Relaxed structures from a DFT study of Zn on Mo's site in free-standing monolayer 2H-MoSe2

They can include metastable forms and reference structures, such as a clean host or a free molecule. Learned potentials proposed many of the starting structures, and made any amorphous part.

A slab (Mo80Se162Zn, charge -2, net moment 2 μB), relaxed in r2SCAN+rVV10:
243
Lattice="29.733 0 0 -14.8665 25.7495 0 0 0 19" pbc="T T F"
Se 3.322 1.918 7.841
Se 6.622 1.905 7.844
Se 9.92 1.905 7.84
Se 13.219 1.906 7.839
Se 16.52 1.905 7.84
Se 19.822 1.902 7.841
Se 23.132 1.897 7.845
Se 0.013 1.99 7.847
Se -1.648 4.825 7.825
Se 1.669 4.809 7.836
Se 4.96 4.782 7.844
Se 8.263 4.771 7.841
Se 11.567 4.769 7.84
Se 14.871 4.768 7.839
Se 18.176 4.766 7.84
Se 21.483 4.762 7.843
Se 24.79 4.76 7.844
Se -3.302 7.649 7.84
Se 6.61 7.638 7.84
Se 9.913 7.633 7.84
Se 13.218 7.631 7.839
Se 16.523 7.63 7.839
Se 19.828 7.628 7.84
Se 23.133 7.627 7.841
Se 0.007 7.657 7.841
Se 3.309 7.656 7.835
Se -4.954 10.498 7.839
Se -1.65 10.505 7.838
Se 1.653 10.508 7.838
Se 4.956 10.503 7.838
Se 8.26 10.496 7.839
Se 11.565 10.494 7.839
Se 14.869 10.494 7.839
Se 18.174 10.492 7.839
Se 21.478 10.491 7.84
Se -6.604 13.353 7.838
Se -3.302 13.356 7.838
Se -0.002 13.359 7.837
Se 3.299 13.357 7.837
Se 6.602 13.353 7.838
Se 9.909 13.354 7.84
Se 13.216 13.357 7.84
Se 16.52 13.358 7.84
Se 19.824 13.355 7.84
Se -8.251 16.21 7.839
Se -4.951 16.211 7.838
Se -1.652 16.212 7.837
Se 1.645 16.211 7.837
Se 4.943 16.207 7.837
Se 8.244 16.204 7.838
Se 11.558 16.216 7.841
Se 14.866 16.223 7.843
Se 18.172 16.22 7.841
Se -9.893 19.065 7.84
Se -6.594 19.068 7.838
Se -3.298 19.069 7.837
Se -0.004 19.068 7.837
Se 3.288 19.065 7.837
Se 6.581 19.058 7.837
Se 9.88 19.051 7.838
Se 13.209 19.085 7.844
Se 16.518 19.089 7.843
Se -11.512 21.91 7.825
Se -8.232 21.927 7.841
Se -4.94 21.927 7.838
Se -1.649 21.928 7.837
Se 1.641 21.926 7.837
Se 4.929 21.92 7.837
Se 8.212 21.907 7.84
Se 11.488 21.886 7.821
Se 13.094 24.726 7.844
Se -13.135 24.765 7.845
Se -9.867 24.791 7.835
Se -6.581 24.787 7.835
Se -3.293 24.79 7.838
Se -0.001 24.791 7.838
Se 3.288 24.788 7.838
Se 6.572 24.78 7.839
Se 9.831 24.756 7.821
Se 26.473 1.88 7.877
Se 14.865 21.986 7.876
Mo 3.397 0.025 9.498
Mo 1.721 2.929 9.499
Mo 4.973 2.871 9.497
Mo 8.274 2.863 9.497
Mo 11.571 2.86 9.496
Mo 14.87 2.86 9.496
Mo 18.171 2.858 9.496
Mo 21.475 2.853 9.498
Mo 24.784 2.854 9.5
Mo -1.625 2.969 9.501
Mo 6.616 5.734 9.497
Mo 9.917 5.726 9.496
Mo 13.22 5.724 9.495
Mo 16.523 5.722 9.496
Mo 19.827 5.72 9.496
Mo 23.134 5.72 9.498
Mo -3.301 5.751 9.499
Mo 0.004 5.759 9.499
Mo 3.311 5.766 9.498
Mo -4.955 8.596 9.497
Mo -1.649 8.607 9.498
Mo 1.66 8.611 9.497
Mo 4.96 8.603 9.497
Mo 8.263 8.591 9.496
Mo 11.567 8.587 9.495
Mo 14.871 8.585 9.495
Mo 18.175 8.584 9.495
Mo 21.479 8.583 9.496
Mo -6.605 11.449 9.496
Mo 9.912 11.448 9.496
Mo 13.217 11.448 9.495
Mo 16.521 11.448 9.495
Mo 19.825 11.446 9.496
Mo -3.302 11.454 9.497
Mo 0 11.459 9.497
Mo 3.304 11.458 9.497
Mo 6.607 11.451 9.496
Mo -8.254 14.305 9.496
Mo -4.952 14.307 9.496
Mo -1.652 14.31 9.496
Mo 1.648 14.31 9.496
Mo 4.949 14.306 9.496
Mo 8.252 14.302 9.496
Mo 11.561 14.307 9.496
Mo 14.867 14.31 9.496
Mo 18.173 14.31 9.496
Mo -9.9 17.16 9.497
Mo -6.598 17.162 9.496
Mo -3.3 17.164 9.496
Mo -0.004 17.164 9.496
Mo 3.292 17.161 9.497
Mo 6.59 17.155 9.497
Mo 9.892 17.15 9.497
Mo 13.209 17.172 9.497
Mo 16.521 17.175 9.497
Mo -11.537 20.015 9.498
Mo -8.237 20.017 9.497
Mo -4.943 20.02 9.497
Mo -1.65 20.022 9.496
Mo 1.642 20.02 9.497
Mo 4.933 20.014 9.497
Mo 8.224 20.002 9.498
Mo 11.521 19.998 9.499
Mo 14.864 20.037 9.499
Mo 13.087 22.814 9.501
Mo -13.108 22.858 9.5
Mo -9.877 22.874 9.498
Mo -6.579 22.881 9.497
Mo -3.292 22.882 9.496
Mo -0.003 22.882 9.496
Mo 3.285 22.879 9.497
Mo 6.568 22.87 9.498
Mo 9.851 22.854 9.5
Mo -8.217 25.734 9.497
Mo -4.936 25.743 9.497
Mo -1.646 25.746 9.496
Mo 1.645 25.745 9.496
Mo 4.932 25.741 9.498
Mo 8.213 25.728 9.499
Mo 11.434 25.676 9.501
Zn 14.849 25.74 9.495
Se 26.472 1.881 11.125
Se 14.865 21.985 11.124
Se 3.323 1.918 11.156
Se 6.622 1.905 11.15
Se 9.92 1.905 11.152
Se 13.22 1.906 11.153
Se 16.519 1.905 11.153
Se 19.821 1.902 11.153
Se 23.131 1.897 11.153
Se 0.013 1.989 11.153
Se -1.648 4.827 11.174
Se 1.67 4.809 11.161
Se 4.961 4.782 11.15
Se 8.264 4.771 11.151
Se 11.567 4.769 11.152
Se 14.871 4.769 11.152
Se 18.175 4.767 11.152
Se 21.481 4.763 11.151
Se 24.79 4.762 11.154
Se 6.61 7.639 11.152
Se 9.914 7.633 11.152
Se 13.218 7.632 11.151
Se 16.523 7.63 11.151
Se 19.827 7.628 11.152
Se 23.132 7.628 11.153
Se -3.302 7.651 11.156
Se 0.007 7.658 11.154
Se 3.31 7.657 11.159
Se -4.954 10.499 11.154
Se -1.65 10.506 11.156
Se 1.653 10.509 11.156
Se 4.957 10.503 11.155
Se 8.26 10.495 11.153
Se 11.565 10.494 11.152
Se 14.869 10.494 11.151
Se 18.173 10.492 11.151
Se 21.477 10.491 11.152
Se -6.604 13.353 11.154
Se -3.303 13.357 11.155
Se -0.002 13.359 11.155
Se 3.299 13.358 11.156
Se 6.602 13.353 11.155
Se 9.91 13.354 11.152
Se 13.216 13.356 11.152
Se 16.52 13.357 11.152
Se 19.824 13.354 11.152
Se -8.251 16.21 11.154
Se -4.951 16.211 11.155
Se -1.652 16.212 11.155
Se 1.645 16.211 11.156
Se 4.943 16.207 11.156
Se 8.244 16.203 11.156
Se 11.558 16.214 11.153
Se 14.866 16.222 11.151
Se 18.172 16.219 11.153
Se 9.879 19.049 11.158
Se -9.892 19.065 11.155
Se -6.593 19.068 11.156
Se -3.298 19.068 11.155
Se -0.005 19.068 11.156
Se 3.288 19.065 11.156
Se 6.58 19.057 11.158
Se 13.209 19.083 11.153
Se 16.518 19.088 11.153
Se -11.511 21.909 11.173
Se -8.231 21.927 11.154
Se -4.939 21.927 11.156
Se -1.649 21.928 11.156
Se 1.641 21.926 11.156
Se 4.928 21.92 11.158
Se 8.211 21.907 11.157
Se 11.488 21.884 11.178
Se 13.093 24.726 11.158
Se -13.138 24.767 11.151
Se -9.867 24.791 11.161
Se -6.581 24.787 11.159
Se -3.292 24.79 11.155
Se -0.002 24.791 11.155
Se 3.287 24.788 11.156
Se 6.57 24.78 11.158
Se 9.829 24.756 11.179
